Relaxed structures from a DFT study of the etch step *Al + *OH + HCl(g) → *Al-Cl + H2O(g) (HCl turning OH into H2O) on amorphous Al2O3 with 7.2 OH per nm²

They can include metastable forms and reference structures, such as a clean host or a free molecule. Learned potentials proposed many of the starting structures, and made any amorphous part.

A slab (Al36H14O61), relaxed in r2SCAN+rVV10 with the first 52 atoms held:
111
Lattice="10.3634 0 0 -0.0736 10.699 0 0 0 25" pbc="T T F"
H 0.559 4.656 6
H 9.607 0.713 6.199
H 5.632 10.403 6.731
O 0.467 5.129 6.829
O 9.748 10.666 6.761
H 9.216 6.821 7.071
O 5.081 10.394 7.52
H 5.85 3.325 7.611
H 1.074 0.032 7.696
O 8.667 6.339 7.703
O 9.895 2.857 7.856
O 7.309 9.059 7.923
O 7.394 1.112 8.008
O 5.21 2.731 8.013
O 2.407 3.369 8.13
Al 9.449 4.684 8.081
Al 1.776 5.05 8.104
O 2.843 6.349 8.106
Al 8.641 10.293 8.097
O 1.708 0.529 8.281
Al 1.059 2.227 8.485
Al 5.694 1.061 8.626
O 7.882 4.029 8.639
O 9.609 8.793 8.656
Al 8.473 2.212 8.85
Al 5.698 9.097 8.78
Al 8.071 7.672 8.858
O 3.776 9.044 9.201
Al 3.864 3.176 9.336
O 0.419 4.942 9.326
O 9.387 0.712 9.424
Al 3.141 7.388 9.432
O 4.031 1.361 9.509
O 6.329 7.542 9.528
Al 2.936 10.63 9.5
O 5.972 10.427 9.972
Al 6.879 4.149 10.114
O 0.801 2.328 10.245
O 5.134 4.168 10.174
Al 10.305 8.272 10.16
O 1.593 7.613 10.329
O 9.011 7.104 10.36
O 7.605 2.534 10.503
O 2.728 4.054 10.619
Al 0.226 0.58 10.739
O 4.096 6.629 10.674
Al 0.954 4.024 10.781
O 1.936 10.629 10.955
O 7.274 5.504 11.122
Al 5.875 6.843 11.183
O 9.971 9.604 11.252
Al 4.009 4.947 11.604
Al 5.887 10.123 11.642
Al 8.892 5.933 11.7
O 10.055 4.546 11.953
Al 8.015 1.818 12.089
Al 1.988 7.267 12.083
O 9.745 1.329 12.21
O 6.37 8.449 12.192
O 4.388 10.534 12.502
O 6.891 0.553 12.576
O 2.476 5.649 12.569
O 5.235 5.971 12.621
O 0.266 7.422 12.663
Al 2.551 10.396 12.688
O 4.513 3.569 12.771
Al 10.093 9.123 12.897
O 2.733 8.533 13.064
O 7.632 3.125 13.179
O 2.307 1.426 13.324
O 8.612 5.926 13.51
O 0.877 10.225 13.533
Al 0.396 1.205 13.711
Al 3.492 2.587 13.832
Al 6.012 3.333 13.783
Al 9.672 4.359 13.808
Al 7.061 8.505 13.872
Al 5.341 0.232 14.047
O 8.813 8.618 13.961
O 0.302 2.914 14.343
Al 2.266 5.353 14.312
Al 5.128 6.14 14.325
O 5.07 1.911 14.498
O 0.546 5.51 14.533
Al 9.957 7.037 14.46
H 1.247 3.249 14.658
O 2.621 3.737 14.799
O 6.489 7.144 14.806
O 6.617 9.99 14.787
O 9.396 0.921 14.921
O 6.046 4.714 14.918
O 3.492 6.566 14.88
Al 2.845 8.333 14.934
O 3.883 9.986 14.91
Al 7.641 5.626 15.094
O 0.981 8.042 15.174
O 8.655 4.135 15.342
Al 8.043 10.651 15.653
Al 9.169 2.51 15.862
O 8.854 6.738 15.942
H 3.89 10.053 15.882
H 0.839 8.354 16.076
H 8.569 7.583 16.347
O 7.609 1.558 16.363
O 3.001 8.61 16.693
O 8.486 9.415 16.79
H 7.006 1.769 17.075
O 10.118 2.463 17.29
H 3.061 7.864 17.288
H 0.319 3.193 17.535
H 8.977 9.667 17.574

A slab (Al36ClH15O61), relaxed in r2SCAN+rVV10 with the first 52 atoms held:
113
Lattice="10.3634 0 0 -0.0736 10.699 0 0 0 25" pbc="T T F"
H 0.559 4.656 6
H 9.607 0.713 6.199
H 5.632 10.403 6.731
O 0.467 5.129 6.829
O 9.748 10.666 6.761
H 9.216 6.821 7.071
O 5.081 10.394 7.52
H 5.85 3.325 7.611
H 1.074 0.032 7.696
O 8.667 6.339 7.703
O 9.895 2.857 7.856
O 7.309 9.059 7.923
O 7.394 1.112 8.008
O 5.21 2.731 8.013
O 2.407 3.369 8.13
Al 9.449 4.684 8.081
Al 1.776 5.05 8.104
O 2.843 6.349 8.106
Al 8.641 10.293 8.097
O 1.708 0.529 8.281
Al 1.059 2.227 8.485
Al 5.694 1.061 8.626
O 7.882 4.029 8.639
O 9.609 8.793 8.656
Al 8.473 2.212 8.85
Al 5.698 9.097 8.78
Al 8.071 7.672 8.858
O 3.776 9.044 9.201
Al 3.864 3.176 9.336
O 0.419 4.942 9.326
O 9.387 0.712 9.424
Al 3.141 7.388 9.432
O 4.031 1.361 9.509
O 6.329 7.542 9.528
Al 2.936 10.63 9.5
O 5.972 10.427 9.972
Al 6.879 4.149 10.114
O 0.801 2.328 10.245
O 5.134 4.168 10.174
Al 10.305 8.272 10.16
O 1.593 7.613 10.329
O 9.011 7.104 10.36
O 7.605 2.534 10.503
O 2.728 4.054 10.619
Al 0.226 0.58 10.739
O 4.096 6.629 10.674
Al 0.954 4.024 10.781
O 1.936 10.629 10.955
O 7.274 5.504 11.122
Al 5.875 6.843 11.183
O 9.971 9.604 11.252
Al 4.009 4.947 11.604
Al 5.885 10.124 11.642
Al 8.893 5.926 11.703
O 10.068 4.554 11.956
Al 8.01 1.818 12.09
Al 1.99 7.279 12.084
O 9.731 1.313 12.204
O 6.372 8.448 12.186
O 4.382 10.535 12.502
O 6.883 0.554 12.579
O 2.476 5.653 12.569
O 5.238 5.974 12.618
O 0.279 7.44 12.676
Al 2.544 10.392 12.689
O 4.493 3.602 12.809
Al 10.093 9.143 12.903
O 2.744 8.532 13.074
O 7.607 3.118 13.178
O 2.299 1.439 13.299
O 8.627 5.935 13.511
O 0.889 10.236 13.527
Al 0.38 1.224 13.718
Al 3.5 2.554 13.794
Al 6.013 3.33 13.812
Al 9.708 4.346 13.83
Al 7.072 8.5 13.859
Al 5.33 0.222 14.049
O 8.82 8.621 13.972
Al 2.262 5.406 14.305
Al 5.146 6.148 14.321
O 0.214 2.883 14.365
O 5.046 1.905 14.493
Al 9.962 7.047 14.456
O 0.559 5.519 14.551
H 1.625 3.345 14.849
O 2.58 3.72 14.802
O 6.504 7.147 14.805
O 6.601 9.973 14.767
O 9.425 0.828 14.941
O 6.04 4.719 14.928
O 3.51 6.559 14.874
O 3.869 9.993 14.918
Al 2.834 8.343 14.954
Al 7.653 5.622 15.094
O 0.985 8.033 15.191
O 8.658 4.165 15.354
Al 8.056 0.013 15.622
Al 9.238 2.516 15.771
O 8.86 6.751 15.948
H 3.819 10.156 15.875
O 7.552 1.646 16.196
H 0.969 8.093 16.16
H 8.533 7.573 16.347
O 2.838 8.521 16.718
H 6.961 1.857 16.921
O 8.255 9.532 16.916
O 10.11 2.375 17.248
H 3.619 8.443 17.268
H 6.901 9.621 17.63
H 8.939 9.758 17.555
H 0.012 3.14 17.755
Cl 5.653 9.911 18.119

A slab (Al36ClH15O61), relaxed in r2SCAN+rVV10 with the first 52 atoms held:
113
Lattice="10.3634 0 0 -0.0736 10.699 0 0 0 25" pbc="T T F"
H 0.559 4.656 6
H 9.607 0.713 6.199
H 5.632 10.403 6.731
O 0.467 5.129 6.829
O 9.748 10.666 6.761
H 9.216 6.821 7.071
O 5.081 10.394 7.52
H 5.85 3.325 7.611
H 1.074 0.032 7.696
O 8.667 6.339 7.703
O 9.895 2.857 7.856
O 7.309 9.059 7.923
O 7.394 1.112 8.008
O 5.21 2.731 8.013
O 2.407 3.369 8.13
Al 9.449 4.684 8.081
Al 1.776 5.05 8.104
O 2.843 6.349 8.106
Al 8.641 10.293 8.097
O 1.708 0.529 8.281
Al 1.059 2.227 8.485
Al 5.694 1.061 8.626
O 7.882 4.029 8.639
O 9.609 8.793 8.656
Al 8.473 2.212 8.85
Al 5.698 9.097 8.78
Al 8.071 7.672 8.858
O 3.776 9.044 9.201
Al 3.864 3.176 9.336
O 0.419 4.942 9.326
O 9.387 0.712 9.424
Al 3.141 7.388 9.432
O 4.031 1.361 9.509
O 6.329 7.542 9.528
Al 2.936 10.63 9.5
O 5.972 10.427 9.972
Al 6.879 4.149 10.114
O 0.801 2.328 10.245
O 5.134 4.168 10.174
Al 10.305 8.272 10.16
O 1.593 7.613 10.329
O 9.011 7.104 10.36
O 7.605 2.534 10.503
O 2.728 4.054 10.619
Al 0.226 0.58 10.739
O 4.096 6.629 10.674
Al 0.954 4.024 10.781
O 1.936 10.629 10.955
O 7.274 5.504 11.122
Al 5.875 6.843 11.183
O 9.971 9.604 11.252
Al 4.009 4.947 11.604
Al 5.894 10.125 11.642
Al 8.889 5.931 11.699
O 10.056 4.546 11.952
Al 8.019 1.818 12.087
Al 1.988 7.268 12.085
O 9.748 1.327 12.215
O 6.376 8.448 12.184
O 4.391 10.531 12.497
O 6.908 0.544 12.575
O 2.475 5.65 12.569
O 5.237 5.969 12.619
O 0.268 7.434 12.673
Al 2.552 10.391 12.693
O 4.513 3.568 12.769
Al 10.087 9.132 12.899
O 2.734 8.532 13.063
O 7.63 3.119 13.18
O 2.304 1.427 13.318
O 8.619 5.932 13.508
O 0.879 10.221 13.538
Al 0.402 1.202 13.716
Al 3.486 2.591 13.826
Al 6.01 3.329 13.783
Al 9.682 4.365 13.808
Al 7.064 8.505 13.86
O 8.813 8.634 13.978
Al 5.311 0.228 14.051
Al 2.273 5.36 14.317
Al 5.136 6.139 14.324
O 0.298 2.909 14.353
O 5.06 1.91 14.495
O 0.552 5.51 14.531
Al 9.97 7.041 14.458
H 1.25 3.251 14.667
O 2.611 3.735 14.792
O 6.505 7.14 14.788
O 6.589 9.981 14.781
O 9.402 0.907 14.936
O 6.049 4.711 14.915
O 3.504 6.571 14.871
Al 2.834 8.327 14.937
O 3.841 10.008 14.896
Al 7.642 5.625 15.092
O 0.987 8.03 15.196
O 8.664 4.145 15.337
Al 8.063 0.004 15.619
Al 9.175 2.521 15.849
O 8.869 6.728 15.94
H 3.741 10.129 15.858
H 0.973 8.097 16.163
O 7.557 1.618 16.277
H 8.555 7.544 16.359
O 2.888 8.576 16.703
O 8.321 9.514 16.873
H 6.924 1.855 16.956
H 3.627 8.256 17.224
O 10.098 2.417 17.285
H 7.089 8.755 17.555
H 8.957 9.751 17.555
H 0.182 3.168 17.669
Cl 6.118 8.004 18.111

A slab (Al36ClH15O61), relaxed in r2SCAN+rVV10 with the first 52 atoms held:
113
Lattice="10.3634 0 0 -0.0736 10.699 0 0 0 25" pbc="T T F"
H 0.559 4.656 6
H 9.607 0.713 6.199
H 5.632 10.403 6.731
O 0.467 5.129 6.829
O 9.748 10.666 6.761
H 9.216 6.821 7.071
O 5.081 10.394 7.52
H 5.85 3.325 7.611
H 1.074 0.032 7.696
O 8.667 6.339 7.703
O 9.895 2.857 7.856
O 7.309 9.059 7.923
O 7.394 1.112 8.008
O 5.21 2.731 8.013
O 2.407 3.369 8.13
Al 9.449 4.684 8.081
Al 1.776 5.05 8.104
O 2.843 6.349 8.106
Al 8.641 10.293 8.097
O 1.708 0.529 8.281
Al 1.059 2.227 8.485
Al 5.694 1.061 8.626
O 7.882 4.029 8.639
O 9.609 8.793 8.656
Al 8.473 2.212 8.85
Al 5.698 9.097 8.78
Al 8.071 7.672 8.858
O 3.776 9.044 9.201
Al 3.864 3.176 9.336
O 0.419 4.942 9.326
O 9.387 0.712 9.424
Al 3.141 7.388 9.432
O 4.031 1.361 9.509
O 6.329 7.542 9.528
Al 2.936 10.63 9.5
O 5.972 10.427 9.972
Al 6.879 4.149 10.114
O 0.801 2.328 10.245
O 5.134 4.168 10.174
Al 10.305 8.272 10.16
O 1.593 7.613 10.329
O 9.011 7.104 10.36
O 7.605 2.534 10.503
O 2.728 4.054 10.619
Al 0.226 0.58 10.739
O 4.096 6.629 10.674
Al 0.954 4.024 10.781
O 1.936 10.629 10.955
O 7.274 5.504 11.122
Al 5.875 6.843 11.183
O 9.971 9.604 11.252
Al 4.009 4.947 11.604
Al 5.882 10.125 11.641
Al 8.893 5.934 11.702
O 10.055 4.548 11.952
Al 8.012 1.818 12.088
Al 1.989 7.268 12.085
O 9.738 1.326 12.208
O 6.366 8.453 12.196
O 4.384 10.543 12.5
O 6.869 0.567 12.582
O 2.481 5.65 12.571
O 5.235 5.963 12.624
O 4.525 3.547 12.746
O 0.267 7.418 12.661
Al 2.548 10.396 12.69
Al 10.097 9.12 12.898
O 2.732 8.538 13.065
O 7.63 3.132 13.169
O 2.303 1.43 13.311
O 8.612 5.923 13.513
O 0.874 10.229 13.534
Al 0.387 1.207 13.713
Al 3.477 2.598 13.8
Al 6.016 3.358 13.762
Al 9.674 4.36 13.812
Al 7.064 8.507 13.877
Al 5.348 0.227 14.039
O 8.813 8.616 13.958
O 0.313 2.92 14.32
Al 2.269 5.362 14.318
Al 5.125 6.15 14.33
O 5.065 1.924 14.516
O 0.549 5.512 14.536
Al 9.956 7.037 14.465
H 1.239 3.248 14.648
O 2.651 3.749 14.791
O 6.49 7.145 14.806
O 6.624 9.996 14.786
O 9.388 0.935 14.917
O 6.04 4.716 14.915
O 3.489 6.58 14.878
Al 2.842 8.345 14.943
O 3.882 10.009 14.907
Al 7.641 5.625 15.1
O 0.974 8.05 15.172
O 8.65 4.125 15.339
Al 8.052 10.65 15.665
Al 9.153 2.507 15.893
O 8.853 6.734 15.941
H 3.881 10.097 15.88
H 0.802 8.42 16.047
H 4.833 1.965 16.204
O 7.628 1.537 16.405
H 8.578 7.58 16.354
O 3.007 8.635 16.687
O 8.531 9.391 16.762
H 6.965 1.719 17.081
O 10.156 2.468 17.276
H 2.989 7.912 17.312
Cl 4.661 1.774 17.504
H 0.393 3.175 17.504
H 8.894 9.636 17.615

A slab (Al36ClH13O60), relaxed in r2SCAN+rVV10 with the first 52 atoms held:
110
Lattice="10.3634 0 0 -0.0736 10.699 0 0 0 25" pbc="T T F"
H 0.559 4.656 6
H 9.607 0.713 6.199
H 5.632 10.403 6.731
O 0.467 5.129 6.829
O 9.748 10.666 6.761
H 9.216 6.821 7.071
O 5.081 10.394 7.52
H 5.85 3.325 7.611
H 1.074 0.032 7.696
O 8.667 6.339 7.703
O 9.895 2.857 7.856
O 7.309 9.059 7.923
O 7.394 1.112 8.008
O 5.21 2.731 8.013
O 2.407 3.369 8.13
Al 9.449 4.684 8.081
Al 1.776 5.05 8.104
O 2.843 6.349 8.106
Al 8.641 10.293 8.097
O 1.708 0.529 8.281
Al 1.059 2.227 8.485
Al 5.694 1.061 8.626
O 7.882 4.029 8.639
O 9.609 8.793 8.656
Al 8.473 2.212 8.85
Al 5.698 9.097 8.78
Al 8.071 7.672 8.858
O 3.776 9.044 9.201
Al 3.864 3.176 9.336
O 0.419 4.942 9.326
O 9.387 0.712 9.424
Al 3.141 7.388 9.432
O 4.031 1.361 9.509
O 6.329 7.542 9.528
Al 2.936 10.63 9.5
O 5.972 10.427 9.972
Al 6.879 4.149 10.114
O 0.801 2.328 10.245
O 5.134 4.168 10.174
Al 10.305 8.272 10.16
O 1.593 7.613 10.329
O 9.011 7.104 10.36
O 7.605 2.534 10.503
O 2.728 4.054 10.619
Al 0.226 0.58 10.739
O 4.096 6.629 10.674
Al 0.954 4.024 10.781
O 1.936 10.629 10.955
O 7.274 5.504 11.122
Al 5.875 6.843 11.183
O 9.971 9.604 11.252
Al 4.009 4.947 11.604
Al 5.891 10.118 11.642
Al 8.89 5.933 11.697
O 10.058 4.549 11.951
Al 8.009 1.815 12.088
Al 1.986 7.27 12.086
O 9.741 1.33 12.21
O 6.381 8.449 12.199
O 4.389 10.53 12.494
O 6.898 0.538 12.582
O 2.476 5.651 12.566
O 5.235 5.975 12.622
O 0.266 7.429 12.667
Al 2.551 10.394 12.692
O 4.503 3.572 12.768
Al 10.092 9.128 12.902
O 2.729 8.535 13.069
O 7.606 3.12 13.164
O 2.303 1.428 13.313
O 8.619 5.937 13.502
O 0.874 10.229 13.539
Al 0.399 1.212 13.707
Al 3.486 2.587 13.827
Al 5.999 3.332 13.781
Al 9.697 4.373 13.802
Al 7.071 8.513 13.882
Al 5.332 0.233 14.042
O 8.823 8.627 13.991
O 0.312 2.919 14.338
Al 2.277 5.356 14.31
Al 5.129 6.149 14.326
O 5.06 1.91 14.488
O 0.56 5.522 14.529
Al 9.962 7.041 14.466
H 1.264 3.253 14.66
O 2.618 3.736 14.796
O 6.497 7.146 14.805
O 6.616 10.002 14.804
O 9.391 0.936 14.92
O 6.038 4.716 14.912
O 3.491 6.572 14.877
Al 2.842 8.337 14.945
O 3.872 10.002 14.897
Al 7.637 5.611 15.068
O 0.975 8.048 15.195
O 8.659 4.136 15.304
Al 8.078 0.038 15.653
Al 9.187 2.537 15.853
O 8.864 6.677 15.936
H 3.863 10.09 15.868
H 0.79 8.454 16.052
O 7.573 1.645 16.32
H 8.575 7.461 16.429
O 3.043 8.639 16.683
H 7.068 1.822 17.114
O 10.122 2.509 17.282
H 2.903 7.952 17.332
Cl 8.581 9.47 17.286
H 0.253 3.27 17.578

A slab (Al36ClH13O60), relaxed in r2SCAN+rVV10 with the first 52 atoms held:
110
Lattice="10.3634 0 0 -0.0736 10.699 0 0 0 25" pbc="T T F"
H 0.56 4.66 6
H 9.61 0.71 6.2
H 5.63 10.4 6.73
O 0.47 5.13 6.83
O 9.75 10.67 6.76
H 9.22 6.82 7.07
O 5.08 10.39 7.52
H 5.85 3.33 7.61
H 1.07 0.03 7.7
O 8.67 6.34 7.7
O 9.89 2.86 7.86
O 7.31 9.06 7.92
O 7.39 1.11 8.01
O 5.21 2.73 8.01
O 2.41 3.37 8.13
Al 9.45 4.68 8.08
Al 1.78 5.05 8.1
O 2.84 6.35 8.11
Al 8.64 10.29 8.1
O 1.71 0.53 8.28
Al 1.06 2.23 8.48
Al 5.69 1.06 8.63
O 7.88 4.03 8.64
O 9.61 8.79 8.66
Al 8.47 2.21 8.85
Al 5.7 9.1 8.78
Al 8.07 7.67 8.86
O 3.78 9.04 9.2
Al 3.86 3.18 9.34
O 0.42 4.94 9.33
O 9.39 0.71 9.42
Al 3.14 7.39 9.43
O 4.03 1.36 9.51
O 6.33 7.54 9.53
Al 2.94 10.63 9.5
O 5.97 10.43 9.97
Al 6.88 4.15 10.11
O 0.8 2.33 10.24
O 5.13 4.17 10.17
Al -0.053 8.27 10.16
O 1.59 7.61 10.33
O 9.01 7.1 10.36
O 7.6 2.53 10.5
O 2.73 4.05 10.62
Al 0.23 0.58 10.74
O 4.1 6.63 10.67
Al 0.95 4.02 10.78
O 1.94 10.63 10.96
O 7.27 5.5 11.12
Al 5.88 6.84 11.18
O 9.97 9.6 11.25
Al 4.01 4.95 11.6
Al 5.888 10.117 11.64
Al 8.887 5.926 11.699
O 10.055 4.545 11.952
Al 8.014 1.817 12.088
Al 1.992 7.267 12.082
O 9.744 1.326 12.209
O 6.38 8.449 12.191
O 4.391 10.527 12.507
O 6.885 0.552 12.576
O 2.481 5.652 12.569
O 5.236 5.974 12.619
O 0.279 7.432 12.673
Al 2.552 10.402 12.688
O 4.518 3.569 12.767
Al 10.095 9.13 12.895
O 2.735 8.54 13.058
O 7.628 3.121 13.177
O 2.314 1.425 13.329
O 8.619 5.929 13.508
O 0.879 10.227 13.535
Al 0.395 1.208 13.716
Al 3.496 2.592 13.831
Al 6.012 3.335 13.785
Al 9.684 4.365 13.812
Al 7.073 8.509 13.874
Al 5.363 0.236 14.035
O 8.823 8.62 13.962
O 0.313 2.919 14.331
Al 2.275 5.362 14.318
Al 5.139 6.146 14.325
O 5.069 1.906 14.496
O 0.555 5.517 14.533
Al 9.968 7.044 14.458
H 1.253 3.253 14.655
O 2.634 3.747 14.796
O 6.5 7.147 14.803
O 6.628 9.994 14.788
O 9.392 0.931 14.92
O 6.052 4.719 14.915
O 3.501 6.592 14.862
Al 2.849 8.331 14.911
O 3.893 9.945 14.925
Al 7.65 5.631 15.097
O 1.01 8.044 15.193
O 8.661 4.136 15.338
Al 8.049 10.655 15.669
Al 9.168 2.514 15.873
O 8.868 6.745 15.936
H 3.885 10.111 15.884
H 0.887 8.218 16.137
H 8.583 7.588 16.349
O 7.609 1.561 16.376
O 8.491 9.409 16.788
H 7.046 1.752 17.127
Cl 3.009 8.529 17.189
O 10.137 2.46 17.28
H 0.295 3.204 17.575
H 9.003 9.637 17.566

A slab (Al36ClH13O60), relaxed in r2SCAN+rVV10 with the first 52 atoms held:
110
Lattice="10.3634 0 0 -0.0736 10.699 0 0 0 25" pbc="T T F"
H 0.559 4.656 6
H 9.607 0.713 6.199
H 5.632 10.403 6.731
O 0.467 5.129 6.829
O 9.748 10.666 6.761
H 9.216 6.821 7.071
O 5.081 10.394 7.52
H 5.85 3.325 7.611
H 1.074 0.032 7.696
O 8.667 6.339 7.703
O 9.895 2.857 7.856
O 7.309 9.059 7.923
O 7.394 1.112 8.008
O 5.21 2.731 8.013
O 2.407 3.369 8.13
Al 9.449 4.684 8.081
Al 1.776 5.05 8.104
O 2.843 6.349 8.106
Al 8.641 10.293 8.097
O 1.708 0.529 8.281
Al 1.059 2.227 8.485
Al 5.694 1.061 8.626
O 7.882 4.029 8.639
O 9.609 8.793 8.656
Al 8.473 2.212 8.85
Al 5.698 9.097 8.78
Al 8.071 7.672 8.858
O 3.776 9.044 9.201
Al 3.864 3.176 9.336
O 0.419 4.942 9.326
O 9.387 0.712 9.424
Al 3.141 7.388 9.432
O 4.031 1.361 9.509
O 6.329 7.542 9.528
Al 2.936 10.63 9.5
O 5.972 10.427 9.972
Al 6.879 4.149 10.114
O 0.801 2.328 10.245
O 5.134 4.168 10.174
Al 10.305 8.272 10.16
O 1.593 7.613 10.329
O 9.011 7.104 10.36
O 7.605 2.534 10.503
O 2.728 4.054 10.619
Al 0.226 0.58 10.739
O 4.096 6.629 10.674
Al 0.954 4.024 10.781
O 1.936 10.629 10.955
O 7.274 5.504 11.122
Al 5.875 6.843 11.183
O 9.971 9.604 11.252
Al 4.009 4.947 11.604
Al 5.887 10.122 11.643
Al 8.892 5.934 11.702
O 10.055 4.544 11.955
Al 8.015 1.816 12.088
Al 1.985 7.266 12.084
O 9.747 1.333 12.21
O 6.37 8.448 12.192
O 4.387 10.533 12.502
O 6.894 0.549 12.575
O 2.475 5.648 12.568
O 5.235 5.97 12.62
O 0.263 7.422 12.662
Al 2.551 10.391 12.688
O 4.51 3.57 12.773
Al 10.091 9.123 12.898
O 2.733 8.53 13.064
O 7.63 3.117 13.184
O 2.303 1.426 13.314
O 8.609 5.925 13.512
O 0.877 10.223 13.531
Al 0.404 1.205 13.706
Al 3.488 2.584 13.826
Al 6.009 3.331 13.784
Al 9.678 4.365 13.81
Al 7.059 8.506 13.873
O 8.81 8.62 13.962
Al 5.334 0.229 14.05
Al 2.262 5.354 14.313
Al 5.127 6.139 14.325
O 0.292 2.908 14.369
O 5.065 1.91 14.497
O 0.544 5.515 14.528
Al 9.954 7.04 14.463
H 1.265 3.254 14.678
O 2.592 3.725 14.781
O 6.486 7.144 14.805
O 6.613 9.991 14.788
O 9.399 0.909 14.915
O 6.046 4.713 14.918
O 3.49 6.56 14.878
Al 2.843 8.329 14.936
O 3.873 9.99 14.909
Al 7.639 5.628 15.096
O 0.979 8.043 15.175
O 8.655 4.135 15.343
Al 8.039 10.65 15.655
Al 9.179 2.509 15.816
O 8.85 6.739 15.94
H 3.874 10.06 15.881
H 0.838 8.35 16.08
O 7.617 1.577 16.341
H 8.567 7.58 16.355
O 3.009 8.606 16.69
O 8.482 9.421 16.794
H 6.994 1.812 17.029
H 3.037 7.867 17.295
Cl 0.022 2.493 17.579
H 8.952 9.668 17.592
